Relaxed structures: Fddd TiGe2(001) on P42/mnm MoO2(101)

4 cells of TiGe2(001) on 3 of MoO2(101), with [100] along [010]; the film is strained by −2.1% and −2.1% in the plane and +1.4% along its normal. The learned potential PET-MAD placed the film on the substrate, for up to three pairs of terminations. DFT then relaxed up to 6 Å on each side of the interface, with the rest of the substrate held and the rest of the film rigid, and the same atoms of each slab alone.

The interface (48 Ge, 30 Mo, 60 O and 24 Ti atoms), relaxed in r2SCAN+rVV10:
162
Lattice="4.912 0 0 0 16.8236 0 0 0 38.4" pbc="T T F"
O 1.121 1.42 7.411
O 1.338 4.228 7.413
O 1.121 7.028 7.411
O 1.338 9.836 7.413
O 1.121 12.636 7.411
O 1.338 15.444 7.413
Mo 2.301 2.648 8.149
Mo 0.161 5.453 8.15
Mo 2.301 8.256 8.149
Mo 0.161 11.061 8.15
Mo 2.301 13.864 8.149
Mo 0.161 16.669 8.15
O 3.556 1.129 8.61
O 3.813 3.932 8.609
O 3.556 6.737 8.61
O 3.813 9.54 8.609
O 3.556 12.345 8.61
O 3.813 15.148 8.609
O 1.081 0.258 9.763
O 1.376 3.062 9.76
O 1.081 5.865 9.763
O 1.376 8.67 9.76
O 1.081 11.473 9.763
O 1.376 14.278 9.76
Mo 2.52 1.494 10.323
Mo 4.85 4.297 10.32
Mo 2.52 7.101 10.323
Mo 4.85 9.905 10.32
Mo 2.52 12.709 10.323
Mo 4.85 15.513 10.32
O 3.924 2.633 11.081
O 3.447 5.438 11.082
O 3.924 8.241 11.081
O 3.447 11.046 11.082
O 3.924 13.849 11.081
O 3.447 16.654 11.082
O 1.475 1.468 12.11
O 0.985 4.268 12.111
O 1.475 7.075 12.11
O 0.985 9.876 12.111
O 1.475 12.683 12.11
O 0.985 15.484 12.111
Mo 0 2.611 12.855
Mo 2.456 5.415 12.855
Mo 0 8.219 12.855
Mo 2.456 11.023 12.855
Mo 0 13.827 12.855
Mo 2.456 16.631 12.855
O 3.525 3.826 13.415
O 3.86 6.629 13.395
O 3.52 9.442 13.385
O 3.839 12.248 13.38
O 3.508 15.05 13.425
O 3.857 1.029 13.467
O 1.059 3.04 14.523
O 1.435 5.845 14.502
O 1.045 8.659 14.47
O 1.39 11.45 14.471
O 1.024 14.258 14.49
O 1.411 0.256 14.55
Mo 4.866 7.095 15.044
Mo 2.5 9.878 15.04
Mo 4.831 12.673 15.026
Mo 4.861 1.464 15.105
Mo 2.535 4.282 15.069
Mo 2.471 15.471 15.068
O 3.391 8.164 15.685
O 4.043 5.383 15.796
O 3.961 10.983 15.752
O 3.331 13.739 15.764
O 3.972 16.587 15.807
O 3.409 2.556 15.863
O 0.98 7.157 16.797
O 1.519 9.885 16.783
O 0.885 12.585 16.774
O 1.449 15.339 16.839
O 1.628 4.299 16.862
O 0.788 1.362 17.305
Mo 0.09 10.866 17.638
Mo 0.23 5.45 17.653
Mo 2.448 8.163 17.682
Mo 2.275 13.585 17.655
Mo 4.832 16.326 17.698
Mo 2.528 2.671 17.81
O 3.889 9.377 17.833
O 3.054 0.687 18.091
O 3.934 4.032 18.096
O 3.542 6.59 18.143
O 3.651 12.257 18.129
O 3.781 14.758 18.055
Ti 1.388 0.988 19.314
Ti 3.687 5.23 19.75
Ge 1.225 3.847 19.835
Ge 1.146 6.778 19.822
Ge 1.398 12.098 19.846
Ti 3.866 13.624 19.773
Ge 1.429 15.022 19.771
Ge 3.81 2.391 20.06
Ge 3.718 8.124 20.127
Ti 1.314 9.432 20.072
Ge 3.8 10.79 20.143
Ge 3.889 16.64 20.069
Ge 0.162 14.398 22.044
Ge 2.486 4.56 22.075
Ge 0.024 5.976 22.098
Ge 2.595 12.963 22.088
Ti 2.584 15.757 22.112
Ge 0.224 0.387 22.195
Ge 2.512 1.773 22.181
Ti 0.086 3.212 22.184
Ti 2.447 7.344 22.218
Ti 0.158 11.607 22.236
Ge 0.068 8.768 22.297
Ge 2.53 10.16 22.302
Ti 1.287 5.256 24.339
Ti 1.337 13.674 24.324
Ge 3.805 15.058 24.344
Ti 3.781 1.049 24.355
Ge 1.297 2.46 24.411
Ge 3.748 3.876 24.373
Ge 3.748 6.646 24.389
Ge 1.305 8.06 24.432
Ti 3.767 9.473 24.444
Ge 1.315 10.88 24.436
Ge 3.782 12.296 24.39
Ge 1.36 16.46 24.401
Ge 2.561 0.341 26.589
Ge 0.072 1.764 26.59
Ti 2.546 3.156 26.589
Ge 0.105 4.547 26.589
Ge 2.528 5.97 26.59
Ti 0.09 7.362 26.589
Ge 2.561 8.753 26.589
Ge 0.072 10.176 26.59
Ti 2.546 11.568 26.589
Ge 0.105 12.959 26.589
Ge 2.528 14.382 26.59
Ti 0.09 15.774 26.589
Ti 1.316 1.052 28.73
Ti 3.772 5.258 28.73
Ti 1.316 9.464 28.73
Ti 3.772 13.67 28.73
Ge 3.728 2.442 28.822
Ge 1.355 3.865 28.808
Ge 1.272 6.648 28.822
Ge 3.811 8.071 28.808
Ge 3.728 10.854 28.822
Ge 1.355 12.277 28.808
Ge 1.272 15.06 28.822
Ge 3.811 16.483 28.808
Ti 0.095 3.164 30.908
Ti 2.551 7.37 30.908
Ti 0.095 11.576 30.908
Ti 2.551 15.782 30.908
Ge 0.176 0.336 31.061
Ge 2.442 1.755 31.069
Ge 2.632 4.542 31.061
Ge 4.898 5.961 31.069
Ge 0.176 8.748 31.061
Ge 2.442 10.167 31.069
Ge 2.632 12.954 31.061
Ge 4.898 14.373 31.069

The strained slab of Fddd TiGe2(001) alone (48 Ge and 24 Ti atoms), relaxed in r2SCAN+rVV10:
72
Lattice="4.912 0 0 0 16.8236 0 0 0 25.6" pbc="T T F"
Ge 1.526 6.652 7.129
Ge 3.634 7.998 7.128
Ge 1.501 15.062 7.137
Ge 3.61 16.409 7.119
Ge 3.734 2.372 7.176
Ge 1.438 3.875 7.18
Ge 3.729 10.776 7.176
Ge 1.443 12.294 7.181
Ti 1.261 1.044 7.355
Ti 3.902 5.211 7.358
Ti 1.264 9.449 7.358
Ti 3.898 13.629 7.361
Ge 0.077 0.287 9.47
Ge 2.6 1.735 9.45
Ti 0.127 3.124 9.466
Ge 2.564 4.512 9.454
Ge 0.175 5.961 9.476
Ti 2.583 7.329 9.539
Ge 0.079 8.698 9.474
Ge 2.601 10.146 9.453
Ti 0.127 11.536 9.46
Ge 2.564 12.924 9.456
Ge 0.173 14.373 9.48
Ti 2.581 15.739 9.539
Ti 3.803 1.011 11.697
Ge 1.341 2.413 11.696
Ge 3.824 3.834 11.696
Ti 1.361 5.237 11.699
Ge 3.814 6.605 11.71
Ge 1.35 8.055 11.708
Ti 3.803 9.422 11.698
Ge 1.34 10.825 11.696
Ge 3.825 12.245 11.695
Ti 1.361 13.649 11.7
Ge 3.812 15.018 11.711
Ge 1.349 16.468 11.706
Ge 2.598 0.309 13.897
Ge 0.109 1.732 13.897
Ti 2.583 3.124 13.896
Ge 0.142 4.515 13.897
Ge 2.565 5.938 13.897
Ti 0.128 7.33 13.896
Ge 2.598 8.721 13.897
Ge 0.109 10.144 13.897
Ti 2.583 11.536 13.896
Ge 0.142 12.927 13.897
Ge 2.565 14.35 13.897
Ti 0.128 15.742 13.896
Ti 1.353 1.02 16.037
Ti 3.809 5.226 16.037
Ti 1.353 9.432 16.037
Ti 3.809 13.638 16.037
Ge 3.766 2.41 16.129
Ge 1.392 3.833 16.115
Ge 1.31 6.616 16.129
Ge 3.848 8.039 16.115
Ge 3.766 10.822 16.129
Ge 1.392 12.245 16.115
Ge 1.31 15.028 16.129
Ge 3.848 16.451 16.115
Ti 0.132 3.132 18.215
Ti 2.588 7.338 18.215
Ti 0.132 11.544 18.215
Ti 2.588 15.749 18.215
Ge 0.213 0.304 18.368
Ge 2.479 1.723 18.376
Ge 2.669 4.51 18.368
Ge 0.023 5.929 18.376
Ge 0.213 8.716 18.368
Ge 2.479 10.134 18.376
Ge 2.669 12.922 18.368
Ge 0.023 14.34 18.376
